Relaxed surfaces of BaSr3Ag4Bi4 (C2/m)

Miller indices refer to the conventional cell with roughly a = 19.4 Å, b = 4.9 Å, c = 8.5 Å, beta = 115.9°. A slab's termination, or an adsorbate's site, needn't be the most stable one. Unless it was free, the lattice is the bulk crystal's, which may come from another functional.

A (20-1) slab (16 Ag, 4 Ba, 16 Bi and 12 Sr atoms), relaxed in r2SCAN+rVV10:
48
Lattice="9.8004 0 0 2.4501 9.7257 0 0 0 31.069" pbc="T T F"
Ba 12.104 9.492 8.171
Ag 4.966 6.926 8.808
Bi 7.605 6.294 9.163
Ag 8.194 8.983 9.303
Bi 2.308 6.412 9.408
Bi 2.414 1.266 9.935
Sr 4.793 3.887 9.919
Bi 7.311 1.518 10.02
Sr 9.894 3.9 9.955
Ag 4.82 0.831 11.431
Ag 9.78 0.817 11.429
Ag 7.334 5.339 11.846
Sr 4.92 7.911 11.803
Sr 9.845 7.854 11.812
Ag 2.477 5.312 12.011
Bi 4.93 4.647 13.274
Bi 9.779 4.643 13.265
Sr 2.438 2.097 13.529
Sr 7.338 2.094 13.558
Bi 2.447 9.287 13.968
Bi 7.36 9.294 13.958
Ag 4.909 8.8 15.305
Ag 9.803 8.791 15.315
Ba 2.453 6.021 15.541
Ba 7.347 6.031 15.528
Ag 4.892 3.252 15.764
Ag 9.798 3.262 15.754
Bi 2.441 2.758 17.111
Bi 7.353 2.765 17.101
Sr 4.913 0.23 17.54
Sr 9.812 0.232 17.511
Bi 4.871 7.405 17.795
Bi 9.821 7.409 17.804
Ag 7.324 6.74 19.058
Ag 2.467 6.713 19.223
Sr 4.88 4.141 19.266
Sr 9.756 4.198 19.257
Ag 2.53 1.495 19.638
Ag 7.371 1.509 19.64
Bi 9.84 0.808 21.049
Bi 4.936 1.06 21.134
Sr 9.706 8.152 21.113
Sr 5.008 8.165 21.15
Bi 7.492 5.64 21.661
Ag 1.606 3.069 21.766
Bi 2.195 5.758 21.906
Ag 4.834 5.126 22.261
Ba 7.497 2.561 22.898

A (20-1) slab (8 Ag, 2 Ba, 8 Bi and 6 Sr atoms), relaxed in r2SCAN+rVV10 with the first 9 atoms held:
24
Lattice="4.9002 0 0 2.4501 9.7257 0 0 0 30.8065" pbc="T T F"
Bi 4.9 4.652 13.278
Sr 2.45 2.087 13.617
Bi 2.45 9.255 13.937
Ag 4.9 8.735 15.272
Ba 2.45 6.026 15.534
Ag 4.9 3.318 15.797
Bi 2.45 2.797 17.132
Sr 4.9 0.24 17.452
Bi 4.9 7.4 17.791
Ba 2.45 9.552 8.074
Ag 4.9 7.218 8.448
Bi 2.45 6.296 9.371
Bi 2.45 1.395 9.97
Sr 4.9 3.936 9.976
Ag 4.9 0.856 11.45
Sr 4.9 7.917 11.753
Ag 2.45 5.328 12.036
Sr 4.9 4.2 19.122
Ag 2.45 6.741 19.176
Ag 2.45 1.544 19.732
Bi 4.9 1.054 21.075
Sr 4.9 8.126 21.231
Bi 2.45 5.428 21.657
Ag 4.9 3.818 22.053

A (51-1) slab (16 Ag, 4 Ba, 16 Bi and 12 Sr atoms), relaxed in r2SCAN+rVV10:
48
Lattice="9.7972 0 0 -0.0037 12.1909 0 0 0 26.0126" pbc="T T F"
Bi 2.431 8.917 7.807
Bi 7.363 8.888 7.897
Ba 4.889 6.365 8.18
Sr 0.002 6.488 8.42
Ag 4.898 2.739 8.548
Sr 2.567 0.077 8.564
Sr 7.231 0.07 8.588
Bi 2.29 3.682 8.612
Bi 7.504 3.689 8.594
Ag 4.891 9.792 8.947
Ag 0.003 9.888 8.877
Ag 9.793 2.055 8.982
Ag 2.443 5.526 10.804
Ag 7.345 5.533 10.792
Bi 9.78 11.973 10.888
Bi 4.911 11.869 11.035
Ba 2.429 9.211 11.405
Sr 7.343 9.181 11.368
Sr 4.931 3.196 11.65
Sr 9.766 3.276 11.764
Bi 4.915 6.622 11.855
Bi 9.767 6.636 11.908
Ag 2.453 0.696 12.007
Ag 7.348 0.669 12.079
Ag 4.896 8.568 13.934
Ag 9.792 8.542 14.006
Bi 2.477 2.601 14.105
Bi 7.33 2.615 14.158
Sr 2.478 5.961 14.249
Sr 7.313 6.041 14.363
Ba 0.019 0.026 14.607
Sr 4.901 0.056 14.645
Bi 7.33 9.559 14.978
Bi 2.461 9.455 15.125
Ag 0.004 3.711 15.208
Ag 4.899 3.704 15.221
Ag 2.451 7.182 17.03
Ag 2.44 11.54 17.136
Ag 7.349 11.636 17.065
Bi 4.741 5.548 17.418
Bi 0.157 5.555 17.4
Sr 5.014 9.167 17.424
Sr 9.677 9.16 17.449
Ag 7.347 6.498 17.465
Sr 2.445 2.749 17.592
Ba 7.355 2.872 17.833
Bi 4.881 0.349 18.116
Bi 0.016 0.32 18.205

A (111) slab (24 Ag, 6 Ba, 24 Bi and 18 Sr atoms), relaxed in r2SCAN+rVV10:
72
Lattice="9.7972 0 0 -4.8962 19.4534 0 0 0 27.2544" pbc="T T F"
Ba -4.777 19.259 8.17
Sr 2.322 9.463 8.513
Ag 2.375 16.564 8.637
Ag 4.928 6.859 8.662
Bi -0.278 16.003 9.145
Bi 7.591 6.336 9.167
Ag -1.53 8.999 9.35
Bi 5.038 16.142 9.346
Bi 2.288 6.35 9.353
Ag -0.75 18.717 9.385
Sr 4.975 3.894 9.905
Sr -2.599 13.582 9.856
Sr 2.512 13.657 9.928
Bi 7.393 1.399 9.95
Sr 0.023 3.921 9.954
Bi 4.848 11.079 9.966
Bi 2.487 1.488 10.053
Bi -0.016 11.283 10.053
Ag 0.009 0.835 11.447
Ag 4.98 0.946 11.485
Ag -2.508 10.588 11.457
Ag 2.436 10.662 11.526
Ba 4.976 7.901 11.744
Ba 2.331 17.645 11.707
Sr 0.105 7.846 11.84
Ag -0.058 14.97 11.821
Sr -2.533 17.564 11.789
Ag 7.404 5.325 11.867
Ag 2.534 5.227 11.967
Ag 4.835 15.014 11.959
Bi 4.997 4.611 13.295
Bi 0.026 4.67 13.295
Bi -2.502 14.361 13.263
Bi 2.391 14.351 13.264
Sr 7.375 2.1 13.593
Sr 4.919 11.827 13.593
Sr 2.418 2.073 13.661
Sr -0.022 11.8 13.661
Bi 2.506 9.275 13.99
Bi 7.399 9.266 13.991
Bi -0.1 19.016 13.96
Bi 4.871 18.957 13.96
Ag 0.063 8.613 15.296
Ag 2.363 18.4 15.288
Ag 4.955 8.656 15.433
Sr 4.792 15.78 15.414
Ag -2.507 18.301 15.388
Ba 2.566 5.981 15.548
Sr 7.43 6.062 15.466
Ba -0.079 15.725 15.511
Ag 2.462 12.964 15.728
Ag 4.814 3.227 15.77
Ag -0.013 3.338 15.807
Ag -2.392 13.038 15.797
Bi 7.307 2.685 17.201
Bi 4.913 12.343 17.202
Sr -0.026 0.252 17.301
Sr 4.818 0.279 17.349
Bi 2.401 2.774 17.304
Sr 2.386 9.969 17.326
Bi 0.05 12.548 17.288
Sr -2.301 10.045 17.398
Ag 5.648 4.909 17.87
Bi -0.141 7.485 17.908
Ag -3.37 14.627 17.905
Bi 2.609 17.277 17.901
Bi 5.175 7.623 18.109
Bi -2.693 17.29 18.088
Ag 2.522 7.062 18.617
Ag -0.031 16.767 18.592
Sr 2.575 14.164 18.741
Ba -0.123 4.367 19.084

A (31-1) slab (12 Ag, 3 Ba, 12 Bi and 9 Sr atoms), relaxed in r2SCAN+rVV10:
36
Lattice="9.7972 0 0 2.4472 9.7265 0 0 0 27.2656" pbc="T T F"
Sr 9.523 4.215 8.365
Ag 2.8 5.628 8.979
Ag 5.598 4.607 9.209
Bi 5.113 7.325 9.198
Bi 9.892 7.14 9.49
Ba 2.503 9.608 9.729
Bi 2.423 2.751 9.779
Sr 7.425 9.691 9.893
Bi 7.288 2.468 10.024
Ag 4.743 3.146 11.415
Ag 9.841 3.171 11.408
Sr 7.386 5.807 11.691
Ag 4.912 8.218 11.91
Sr 2.406 5.805 11.95
Ag 9.824 8.275 12.084
Bi 2.51 9.046 13.293
Bi 7.328 8.999 13.277
Sr 2.448 1.851 13.633
Ba 7.346 1.851 13.633
Bi 4.833 4.383 13.972
Bi 9.812 4.429 13.989
Ag 7.315 5.153 15.181
Sr 4.937 7.624 15.315
Ag 2.43 5.211 15.356
Sr 9.754 7.621 15.575
Ag 4.851 0.531 15.857
Ag 0.152 0.556 15.85
Bi 7.405 1.234 17.242
Sr 9.715 3.738 17.373
Bi 2.472 0.951 17.487
Ba 4.84 3.821 17.537
Bi 7.247 6.289 17.775
Bi 2.23 6.103 18.068
Ag 11.542 8.822 18.056
Ag 4.542 7.801 18.286
Sr 7.616 9.214 18.9

A (201) slab (24 Ag, 6 Ba, 24 Bi and 18 Sr atoms), relaxed in r2SCAN+rVV10:
72
Lattice="9.8004 0 0 2.4501 15.4452 0 0 0 30.2222" pbc="T T F"
Ba 2.451 14.792 7.966
Bi 4.968 12.781 8.893
Bi 9.732 12.78 8.885
Bi 4.896 5.817 9.122
Bi 9.804 5.771 9.157
Sr 4.872 9.227 9.187
Sr 9.828 9.211 9.185
Ag 7.353 11.312 9.345
Ag 2.447 11.478 9.33
Ag 2.447 6.963 9.993
Ag 7.354 6.966 9.971
Sr 2.5 3.641 10.375
Sr 7.301 3.646 10.369
Ag 4.925 15.227 10.467
Ag 9.775 15.224 10.464
Bi 9.8 1.155 11.049
Bi 4.9 1.135 11.148
Bi 7.352 9.425 11.616
Bi 2.448 9.455 11.605
Sr 7.349 13.203 11.706
Sr 2.451 13.173 11.806
Ag 4.905 10.704 12.347
Ag 9.795 10.711 12.35
Ba 4.901 6.894 12.599
Ba 9.799 6.899 12.602
Ag 4.898 3.248 13.04
Ag 9.803 3.282 12.965
Sr 2.462 0.985 13.841
Sr 7.339 0.984 13.83
Bi 2.447 4.456 13.836
Bi 7.353 4.461 13.811
Bi 4.907 12.84 14.223
Bi 9.794 12.849 14.227
Ag 2.454 14.066 14.993
Ag 7.346 14.084 14.97
Sr 2.45 10.485 15.111
Sr 7.35 10.485 15.111
Ag 2.446 6.904 15.229
Ag 7.354 6.887 15.252
Bi 4.907 8.121 15.995
Bi 9.794 8.131 15.999
Bi 4.897 1.065 16.411
Bi 9.803 1.069 16.386
Sr 4.912 4.541 16.392
Sr 9.788 4.54 16.381
Ag 7.353 2.277 17.182
Ag 2.447 2.243 17.257
Ba 4.902 14.072 17.62
Ba 9.799 14.077 17.623
Ag 4.906 10.259 17.872
Ag 9.796 10.266 17.875
Sr 2.449 7.797 18.416
Sr 7.351 7.767 18.516
Bi 2.453 11.515 18.617
Bi 7.349 11.545 18.606
Bi 7.35 4.39 19.074
Bi 2.451 4.37 19.173
Sr 9.751 1.884 19.847
Ag 4.925 5.747 19.759
Ag 9.776 5.743 19.755
Sr 4.95 1.879 19.854
Ag 2.454 14.007 20.229
Ag 7.347 14.004 20.251
Ag 2.453 9.492 20.892
Ag 7.348 9.658 20.877
Sr 9.829 11.744 21.035
Sr 4.873 11.759 21.037
Bi 4.897 15.199 21.065
Bi 9.804 15.153 21.101
Bi 4.968 8.191 21.338
Bi 9.733 8.19 21.329
Ba 2.449 6.179 22.256

A (001) slab (16 Ag, 4 Ba, 16 Bi and 12 Sr atoms), relaxed in r2SCAN+rVV10 with the first 18 atoms held:
48
Lattice="9.8004 0 0 2.4501 9.7262 0 0 0 31.0682" pbc="T T F"
Bi 4.9 2.953 13.329
Bi 9.8 2.953 13.329
Sr 2.45 5.551 13.621
Sr 7.35 5.551 13.621
Bi 4.9 8.148 13.914
Bi 9.8 8.148 13.914
Ag 2.45 8.873 15.15
Ag 7.35 8.873 15.15
Sr 2.45 1.62 15.534
Sr 7.35 1.62 15.534
Ag 4.9 4.076 15.904
Ag 9.8 4.076 15.904
Bi 2.45 4.778 17.119
Bi 7.35 4.778 17.119
Ba 4.9 7.401 17.438
Ba 9.8 7.401 17.438
Bi 4.9 0.297 17.758
Bi 9.8 0.297 17.758
Sr 4.609 7.861 8.357
Ag 7.614 9.294 8.928
Ag 10.359 8.186 9.246
Bi 7.493 1.196 9.289
Bi 2.552 1.081 9.425
Ba 9.842 3.649 9.73
Ba 4.951 3.546 9.791
Bi 7.321 6.418 9.795
Bi 2.418 6.161 10.108
Ag 4.948 6.85 11.408
Ag 9.654 6.739 11.483
Sr 2.481 9.485 11.658
Sr 7.339 9.486 11.886
Ag 7.359 2.136 12.021
Ag 2.454 2.205 12.051
Ag 7.372 1.065 19.008
Ag 2.435 1.042 19.108
Sr 4.928 3.432 19.315
Sr 9.828 3.479 19.346
Ag 2.38 5.989 19.72
Ag 7.334 6.06 19.657
Bi 4.873 6.781 21.115
Sr 2.338 9.184 21.093
Sr 7.425 9.196 21.076
Bi 9.755 6.584 21.156
Bi 7.173 1.959 21.705
Bi 2.654 1.841 21.854
Ag 3.368 4.505 21.88
Ag 9.824 2.458 22.325
Sr 7.247 5.026 22.679

A (101) slab (16 Ag, 4 Ba, 16 Bi and 12 Sr atoms), relaxed in r2SCAN+rVV10 with the first 24 atoms held:
48
Lattice="4.9002 0 0 0 24.3789 0 0 0 26.0079" pbc="T T F"
Bi 2.45 2.179 10.946
Bi 2.45 14.401 10.963
Ag 0 8.172 11.065
Ag 0 20.365 11.07
Sr 2.45 5.724 11.483
Ba 0 11.81 11.481
Sr 2.45 17.896 11.479
Sr 0 23.999 11.481
Ag 0 3.254 11.892
Ag 0 15.448 11.897
Bi 2.45 9.219 11.999
Bi 2.45 21.441 12.017
Bi 0 5.164 14.009
Bi 0 17.321 13.991
Ag 2.45 11.128 14.116
Ag 2.45 23.314 14.111
Ba 2.45 2.573 14.527
Sr 0 8.659 14.525
Sr 2.45 14.762 14.527
Sr 0 20.866 14.529
Ag 2.45 6.211 14.943
Ag 2.45 18.396 14.938
Bi 0 24.361 15.045
Bi 0 12.204 15.062
Bi 0 11.439 7.823
Bi 0 23.685 7.927
Ag 2.45 5.245 8.347
Ba 2.45 21.187 8.342
Sr 2.45 9.083 8.484
Sr 0 14.812 8.55
Ag 2.45 17.25 8.458
Sr 0 2.683 8.575
Bi 0 6.396 8.74
Bi 0 18.486 8.741
Ag 2.45 0.234 8.904
Ag 2.45 12.394 8.866
Ag 0 1.989 17.142
Ag 0 14.149 17.104
Bi 2.45 7.987 17.268
Bi 2.45 20.276 17.267
Sr 2.45 11.7 17.433
Sr 0 5.3 17.524
Ag 0 21.512 17.55
Sr 2.45 23.949 17.458
Ag 0 9.138 17.661
Ba 0 17.574 17.666
Bi 2.45 15.076 18.081
Bi 2.45 2.943 18.185

A (100) slab (16 Ag, 4 Ba, 16 Bi and 12 Sr atoms), relaxed in r2SCAN+rVV10:
48
Lattice="8.4837 0 0 0 9.8004 0 0 0 33.3044" pbc="T T F"
Ba 8.457 0.132 8.204
Sr 4.221 7.242 8.469
Bi 7.133 7.29 9.928
Bi 2.896 0.053 9.955
Bi 7.014 2.483 10.078
Bi 2.779 4.869 10.106
Ag 1.351 2.445 10.344
Ag 5.601 4.911 10.358
Ag 1.476 7.392 10.371
Ag 5.725 9.751 10.396
Sr 4.244 2.46 12.207
Sr 8.472 4.888 12.211
Sr 0.004 0.016 12.302
Sr 4.245 7.329 12.334
Ag 7.074 2.45 14.319
Ag 2.824 4.896 14.321
Ag 2.817 0 14.366
Bi 5.665 0.001 14.393
Bi 5.681 4.898 14.433
Bi 1.389 7.349 14.436
Ag 7.072 7.351 14.371
Bi 1.4 2.449 14.453
Sr -0.001 0.012 16.652
Ba 4.241 2.458 16.652
Sr -0.001 4.887 16.652
Ba 4.241 7.34 16.652
Bi 2.818 0.001 18.912
Ag 5.665 0 18.938
Bi 7.083 2.449 18.851
Bi 2.801 4.898 18.872
Bi 7.094 7.349 18.869
Ag 1.411 7.351 18.933
Ag 1.409 2.45 18.985
Ag 5.659 4.896 18.984
Sr 8.479 0.016 21.002
Sr 4.237 7.329 20.97
Sr 4.239 2.46 21.097
Sr 0.011 4.888 21.094
Ag 2.881 4.911 22.947
Ag 7.007 7.392 22.934
Ag 2.757 9.751 22.908
Ag 7.131 2.445 22.961
Bi 1.468 2.483 23.226
Bi 5.703 4.869 23.198
Bi 5.586 0.053 23.35
Bi 1.349 7.29 23.376
Sr 4.262 7.242 24.835
Ba 0.025 0.132 25.1

A (311) slab (16 Ag, 4 Ba, 16 Bi and 12 Sr atoms), relaxed in r2SCAN+rVV10 with the first 24 atoms held:
48
Lattice="9.7972 0 0 0.0028 12.1912 0 0 0 26.1445" pbc="T T F"
Ag 4.899 0.677 10.949
Ag 9.792 0.678 10.946
Bi 2.433 6.899 11.058
Bi 7.362 6.879 11.063
Ba 2.447 3.33 11.549
Sr 7.346 3.33 11.549
Sr 0.006 9.419 11.548
Sr 4.892 9.431 11.55
Bi 2.464 11.951 12.04
Bi 7.332 11.971 12.035
Ag 9.793 5.983 12.149
Ag 4.9 5.981 12.152
Ag 2.45 9.914 13.995
Ag 7.344 9.916 13.993
Bi 4.911 3.925 14.109
Bi 9.78 3.945 14.104
Sr 4.895 0.376 14.595
Ba 9.794 0.376 14.595
Sr 2.441 6.477 14.596
Sr 7.352 6.465 14.595
Bi 0.013 8.997 15.086
Bi 4.881 9.018 15.082
Ag 2.449 3.027 15.198
Ag 7.342 3.029 15.196
Bi 9.795 9.777 7.982
Bi 4.901 9.875 8.025
Ag 2.454 3.613 8.2
Ag 7.341 3.714 8.293
Ba 4.891 6.37 8.52
Sr 2.445 12.15 8.496
Sr 7.353 12.164 8.493
Sr 9.796 6.366 8.742
Bi 4.916 2.595 8.771
Bi 9.779 2.653 8.789
Ag 2.448 8.919 9.062
Ag 7.348 8.912 9.065
Ag 4.896 6.985 17.08
Ag 9.795 6.978 17.083
Bi 2.462 1.052 17.355
Bi 7.325 1.111 17.374
Sr 2.448 9.531 17.402
Sr 0.001 3.746 17.648
Ba 7.353 9.527 17.624
Sr 4.89 3.732 17.652
Ag 9.787 0.092 17.945
Ag 4.903 12.182 17.851
Bi 7.343 6.022 18.119
Bi 2.449 6.12 18.163
